Relaxed point defects in SnBrCl (Pnma)

Each is one defect in a periodic cell, named by the atoms that it adds and removes. Nearby atoms may have rearranged, and its site needn't be the most stable one. Unless it was free, the lattice is the bulk crystal's, which may come from another functional.

One interstitial Au atom (AuBr16Cl16Sn16, charge +3), relaxed in r2SCAN+rVV10:
49
Lattice="-8.3002 -8.3607 0 8.3002 -8.3607 0 -8.3002 0 9.8171" pbc="T T T"
Au 2.694 -3.246 0.325
Cl -1.187 -11.474 0.516
Cl -1.143 -7.27 0.516
Cl -1.249 -15.732 0.588
Cl -1.21 -3.07 0.64
Sn -7.075 -7.244 1.327
Br -4.325 -9.792 1.404
Sn 1.298 -7.562 1.474
Sn 1.28 -11.552 1.726
Br 4.169 -9.362 1.691
Br -4.13 -5.223 1.71
Br -3.888 -13.75 1.791
Sn 0.755 -3.167 2.047
Br 0.044 -13.579 3.189
Br 0.111 -9.407 3.184
Sn -2.841 -15.822 3.337
Sn -2.811 -11.658 3.347
Br -8.15 -9.517 3.444
Br 0.075 -5.196 3.385
Sn -3.087 -3.097 3.393
Sn -3.015 -7.123 3.471
Cl -5.343 -11.602 4.293
Cl -5.454 -7.382 4.334
Cl 2.98 -7.333 4.406
Cl -5.476 -3.122 4.364
Cl -2.903 -9.401 5.4
Cl -2.954 -5.293 5.357
Cl -2.843 -13.581 5.463
Cl -11.179 -9.514 5.529
Sn -5.603 -5.448 6.437
Sn -5.365 -0.881 6.383
Sn -5.444 -13.561 6.515
Sn -5.302 -9.499 6.452
Br -0.08 -7.255 6.453
Br -8.385 -3.118 6.575
Br -8.285 -11.545 6.705
Br -8.253 -7.193 6.655
Sn -9.825 -5.152 7.892
Br -4.261 -7.324 8.035
Br -4.141 -11.555 8.122
Sn -1.205 -9.285 8.053
Br -12.431 -7.26 8.072
Br -4.064 -3.241 8.06
Sn -9.491 -13.547 8.265
Sn -9.437 -9.371 8.402
Cl -7.089 -0.84 9.094
Cl -7.008 -13.671 9.26
Cl -6.949 -9.406 9.297
Cl -6.848 -5.029 9.29

One interstitial Au atom (AuBr16Cl16Sn16, charge +1), loosely relaxed in r2SCAN+rVV10:
49
Lattice="-8.3002 -8.3607 0 8.3002 -8.3607 0 -8.3002 0 9.8171" pbc="T T T"
Au 4.141 -4.195 0.004
Cl -1.171 -11.453 0.53
Cl -1.311 -3.097 0.544
Cl -1.273 -15.629 0.578
Cl -1.327 -7.364 0.587
Sn -7.117 -7.289 1.594
Sn 1.098 -7.326 1.604
Sn 1.091 -3.158 1.587
Sn 1.253 -11.492 1.703
Br -4.172 -9.358 1.739
Br -4.117 -5.246 1.674
Br 4.244 -9.403 1.8
Br -4.309 -13.836 2.055
Br 0.038 -13.558 3.207
Br -8.326 -9.374 3.228
Sn -2.952 -7.306 3.246
Br -0.016 -5.223 3.23
Br 0.006 -9.471 3.276
Sn -2.972 -3.226 3.378
Sn -2.751 -15.99 3.511
Sn -2.996 -11.368 3.517
Cl -5.465 -11.443 4.372
Cl -5.42 -7.275 4.388
Cl 2.909 -7.31 4.434
Cl -5.418 -3.216 4.36
Cl -11.242 -9.422 5.435
Cl -2.932 -9.429 5.449
Cl -2.929 -13.485 5.499
Cl -2.879 -5.272 5.473
Sn -5.346 -5.319 6.324
Sn -5.693 -0.693 6.449
Sn -5.374 -13.456 6.484
Br -8.327 -11.48 6.641
Sn -5.404 -9.381 6.618
Br 0.017 -7.356 6.62
Br -8.362 -7.239 6.565
Br -8.375 -3.145 6.642
Br -4.036 -2.885 7.788
Br -4.168 -7.352 8.105
Br -12.597 -7.293 8.07
Br -4.229 -11.45 8.174
Sn -9.447 -9.371 8.224
Sn -9.561 -5.207 8.183
Sn -1.22 -9.41 8.267
Sn -9.435 -13.522 8.359
Cl -7.013 -13.6 9.314
Cl -7.022 -9.327 9.262
Cl -7.155 -5.274 9.315
Cl -7.057 -1.077 9.264

One interstitial Au atom (AuBr16Cl16Sn16, charge -1), loosely relaxed in r2SCAN+rVV10:
49
Lattice="-8.3002 -8.3607 0 8.3002 -8.3607 0 -8.3002 0 9.8171" pbc="T T T"
Cl -1.282 -15.759 0.649
Cl -1.217 -11.587 0.592
Cl -1.22 -7.217 0.627
Cl -1.279 -3.064 0.635
Sn 1.188 -11.464 1.567
Sn 1.199 -7.355 1.585
Sn -7.139 -7.295 1.642
Sn 1.161 -3.167 1.632
Br -4.197 -9.359 1.68
Br -4.108 -13.639 1.775
Br 4.192 -9.394 1.82
Br -4.115 -5.186 1.76
Br 0.042 -13.573 3.221
Br 0.014 -9.416 3.216
Br 0.068 -5.238 3.249
Sn -2.925 -11.529 3.333
Br -8.228 -9.43 3.27
Sn -2.98 -15.649 3.393
Sn -2.92 -7.252 3.368
Sn -3 -3.167 3.387
Cl -5.408 -11.385 4.231
Cl -5.409 -7.4 4.272
Cl 2.967 -7.378 4.52
Cl -5.354 -3.092 4.495
Cl -2.953 -13.39 5.388
Cl -10.96 -9.418 5.445
Cl -2.929 -9.407 5.446
Cl -2.964 -5.362 5.404
Sn -5.483 -13.54 6.307
Br -8.429 -12.03 6.437
Br -8.433 -6.774 6.407
Sn -5.487 -5.263 6.366
Sn -5.362 -9.411 6.526
Br -0.01 -7.404 6.64
Br -8.305 -3.066 6.664
Sn -12.925 -9.432 7.275
Sn -9.028 -9.402 7.448
Br -4.256 -11.408 8.083
Br -4.254 -7.4 8.069
Sn -1.163 -9.407 8.214
Br -12.541 -6.688 8.177
Br -4.197 -3.758 8.241
Sn -9.562 -13.72 8.314
Sn -9.569 -5.11 8.311
Au -11.047 -9.342 9.172
Cl -7.113 -13.608 9.337
Cl -7.107 -5.255 9.331
Cl -7.029 -1.044 9.325
Cl -6.951 -9.394 9.457

One interstitial Au atom (AuBr16Cl16Sn16, charge -3), relaxed in r2SCAN+rVV10:
49
Lattice="-8.3002 -8.3607 0 8.3002 -8.3607 0 -8.3002 0 9.8171" pbc="T T T"
Cl -1.733 -6.534 0.333
Cl -1.585 -11.82 0.367
Cl -1.195 -3.102 0.443
Cl -1.248 -15.877 0.494
Au -1.124 -8.81 1.434
Br 4.155 -5.598 1.494
Br -4.297 -9.339 1.597
Sn -7.005 -7.218 1.551
Sn 1.199 -3.279 1.669
Br 4.068 -9.435 1.76
Sn 1.382 -7.729 1.768
Br -4.437 -5.242 1.785
Sn 0.277 -10.91 2.322
Sn -2.775 -15.685 3.064
Sn -2.598 -11.378 3.132
Br -8.237 -9.57 3.156
Sn -3.031 -7.37 3.18
Br -0.002 -5.266 3.189
Br -8.369 -5.661 3.299
Sn -3.026 -3.246 3.398
Br 0.662 -8.88 4.186
Cl -5.588 -11.594 4.427
Cl -5.454 -7.417 4.351
Cl -5.417 -3.243 4.399
Cl -5.066 -15.427 4.484
Cl -2.811 -9.496 5.186
Cl -2.746 -13.316 5.397
Cl -11.153 -9.596 5.367
Cl -2.908 -5.213 5.383
Sn -5.196 -13.446 6.378
Sn -5.349 -9.468 6.408
Sn -5.285 -0.968 6.378
Br -8.482 -7.441 6.531
Sn -5.393 -5.232 6.547
Br -8.064 -3.067 6.483
Br -8.388 -11.566 6.696
Br 0.127 -7.204 6.754
Br -4.04 -7.402 7.921
Br -12.398 -7.371 7.986
Sn -9.431 -5.188 8.026
Br -4.255 -3.216 8.047
Br -4.035 -11.383 8.092
Sn -1.018 -9.475 8.185
Sn -9.511 -13.663 8.299
Sn -9.304 -9.449 8.447
Cl -6.79 -9.378 8.946
Cl -7.023 -5.397 9.142
Cl -6.956 -1.103 9.206
Cl -7.133 -13.575 9.429

One interstitial Au atom (AuBr16Cl16Sn16, charge -2, atomic moments summing to 0.6 μB), loosely relaxed in r2SCAN+rVV10:
49
Lattice="-8.3002 -8.3607 0 8.3002 -8.3607 0 -8.3002 0 9.8171" pbc="T T T"
Cl -1.561 -11.859 0.281
Cl -1.826 -6.465 0.409
Cl -1.191 -3.114 0.44
Cl -1.245 -15.791 0.491
Au -1.106 -8.773 1.338
Sn -7.036 -7.179 1.498
Br -4.098 -13.761 1.64
Br -4.152 -9.383 1.551
Sn 1.219 -3.181 1.585
Br 4.167 -9.424 1.75
Sn 1.279 -7.512 1.83
Br -4.499 -5.216 1.858
Sn 0.209 -10.998 2.18
Br -8.263 -9.55 3.132
Sn -2.736 -15.639 3.176
Sn -2.829 -11.413 3.227
Br 0.078 -5.295 3.188
Sn -3.085 -7.217 3.265
Br -8.328 -5.635 3.332
Sn -3.006 -3.092 3.377
Br 0.634 -9.011 4.095
Cl -5.466 -11.504 4.322
Cl -5.436 -7.492 4.351
Cl 3.177 -7.107 4.431
Cl -5.389 -3.212 4.413
Cl -2.764 -13.39 5.344
Cl -2.8 -9.482 5.276
Cl -11.158 -9.525 5.36
Cl -2.919 -5.294 5.395
Sn -5.382 -1.013 6.319
Sn -5.224 -13.526 6.415
Sn -5.314 -9.507 6.508
Sn -5.391 -5.254 6.542
Br -8.082 -3.06 6.528
Br -8.369 -11.597 6.569
Br -8.349 -7.476 6.615
Br 0.139 -7.265 6.688
Br -12.438 -7.294 7.948
Br -4.118 -7.397 8.029
Br -4.27 -3.227 8.017
Br -3.981 -11.498 8.093
Sn -9.416 -5.225 8.074
Sn -9.475 -13.688 8.192
Sn -1.046 -9.468 8.188
Sn -9.259 -9.54 8.409
Cl -6.792 -9.643 9.059
Cl -7.03 -5.39 9.22
Cl -6.965 -1.081 9.23
Cl -7.089 -13.575 9.335

One interstitial Au atom (AuBr16Cl16Sn16, atomic moments summing to 0.7 μB), relaxed in r2SCAN+rVV10:
49
Lattice="-8.3002 -8.3607 0 8.3002 -8.3607 0 -8.3002 0 9.8171" pbc="T T T"
Cl -1.266 -15.639 0.556
Cl -1.243 -11.447 0.558
Cl -1.324 -7.275 0.579
Cl -1.321 -3.128 0.572
Sn 1.173 -11.486 1.624
Sn -7.136 -7.264 1.604
Sn 1.09 -7.305 1.621
Sn 1.084 -3.091 1.63
Br -4.138 -9.351 1.761
Br 4.186 -9.409 1.773
Br -4.157 -5.197 1.784
Br -4.299 -13.588 1.891
Br 0.014 -13.555 3.223
Br -8.332 -9.37 3.245
Br -0.014 -5.204 3.24
Br -0.005 -9.402 3.263
Sn -2.915 -15.757 3.396
Sn -2.955 -11.363 3.439
Sn -3.025 -7.303 3.372
Sn -3.023 -3.121 3.395
Cl -5.445 -11.499 4.33
Cl 2.877 -7.239 4.316
Cl -5.411 -7.294 4.464
Cl -5.396 -3.142 4.481
Cl -2.959 -9.471 5.432
Cl -11.247 -9.259 5.425
Cl -2.936 -13.534 5.464
Cl -2.797 -5.231 5.526
Sn -5.508 -9.496 6.445
Sn -5.496 -0.858 6.374
Sn -5.376 -13.541 6.532
Br -8.388 -11.389 6.616
Br -0.067 -7.399 6.598
Br -8.318 -7.26 6.626
Br -8.328 -3.133 6.634
Sn -5.08 -5.262 6.795
Br -4.254 -11.515 8.117
Br -12.531 -10.913 8.132
Br -4.223 -7.737 8.141
Br -12.553 -7.222 8.094
Sn -9.46 -13.58 8.169
Sn -9.509 -5.202 8.188
Sn -1.22 -9.432 8.266
Sn -9.519 -9.34 8.272
Au -3.681 -5.018 9.197
Cl -7.085 -9.393 9.309
Cl -7.098 -5.213 9.328
Cl -7.109 -1.006 9.314
Cl -7.001 -13.574 9.375

One interstitial Au atom (AuBr16Cl16Sn16, charge +2, atomic moments summing to 0.9 μB), loosely relaxed in r2SCAN+rVV10:
49
Lattice="-8.3002 -8.3607 0 8.3002 -8.3607 0 -8.3002 0 9.8171" pbc="T T T"
Au 2.781 -3.248 0.307
Cl -1.171 -11.477 0.504
Cl -1.174 -7.289 0.513
Cl -1.26 -15.717 0.59
Cl -1.264 -3.094 0.612
Sn -7.1 -7.288 1.412
Br -4.191 -9.695 1.49
Sn 1.258 -7.471 1.494
Sn 1.282 -11.536 1.705
Br 4.172 -9.359 1.703
Br -4.144 -5.238 1.718
Br -3.914 -13.725 1.782
Sn 0.783 -3.173 2.017
Br 0.053 -13.574 3.182
Br 0.098 -9.404 3.176
Sn -2.853 -11.581 3.311
Sn -2.858 -15.799 3.352
Br -8.276 -9.477 3.407
Br -0.033 -5.25 3.363
Sn -3.078 -3.109 3.367
Sn -3.003 -7.141 3.47
Cl -5.349 -11.599 4.329
Cl -5.447 -7.407 4.334
Cl 2.964 -7.314 4.403
Cl -5.475 -3.118 4.357
Cl -2.893 -9.414 5.412
Cl -2.972 -5.289 5.368
Cl -2.851 -13.578 5.487
Cl -11.183 -9.483 5.5
Sn -5.296 -9.485 6.439
Sn -5.349 -0.909 6.398
Sn -5.406 -13.576 6.519
Br -0.078 -7.286 6.492
Sn -5.583 -5.425 6.501
Br -8.284 -7.219 6.615
Br -8.361 -3.113 6.574
Br -8.282 -11.541 6.688
Sn -9.755 -5.161 7.937
Br -4.224 -7.331 8.042
Br -4.025 -3.213 7.96
Br -4.152 -11.547 8.125
Sn -1.202 -9.312 8.118
Br -12.424 -7.301 8.085
Sn -9.464 -13.558 8.24
Sn -9.421 -9.366 8.375
Cl -7.089 -0.862 9.127
Cl -6.863 -5.123 9.205
Cl -7.014 -13.698 9.275
Cl -6.954 -9.374 9.292
